Relaxed point defects in Pr3Nd2BiPt2 (Pna21)

Each is one defect in a periodic cell, named by the atoms that it adds and removes. Nearby atoms may have rearranged, and its site needn't be the most stable one. Unless it was free, the lattice is the bulk crystal's, which may come from another functional.

One interstitial H atom (Bi4HNd8Pr12Pt8), relaxed in r2SCAN with the lattice free:
33
Lattice="0.0205 8.0972 0.0077 -0.0591 0.0097 9.2678 12.7349 8.1242 -0.072" pbc="T T T"
Bi 10.554 11.539 0.124
Bi 4.149 8.756 0.19
Pr 0.885 1.611 0.418
Pr 7.275 10.554 0.417
Pr 9.176 13.713 2.205
Pr 2.753 6.601 2.251
Pt 12.628 15.595 2.318
Pt 6.314 4.665 2.391
Pr 6.327 7.86 2.441
H 1.661 2.49 2.478
Pr 0.024 4.268 2.498
Nd 10.395 9.346 2.616
Nd 4.001 2.861 2.653
Nd 1.338 1.171 4.365
Nd 7.735 11.05 4.438
Pt 10.504 11.913 4.369
Pt 4.107 8.38 4.48
Bi 8.518 7.625 4.809
Bi 2.157 4.615 4.859
Pr 5.374 5.648 5.043
Pr 11.732 14.659 5.013
Pr 12.383 11.545 6.633
Pr 6.064 8.704 6.771
Pt 0.056 0.462 7.023
Nd 2.533 6.987 7.137
Pt 6.438 11.708 7.053
Nd 8.861 13.359 7.183
Pr 3.413 3.075 7.392
Pr 9.805 9.049 7.429
Nd 12.134 14.514 8.925
Nd 5.556 5.694 9.009
Pt 1.876 4.732 9.169
Pt 8.022 7.531 9.17
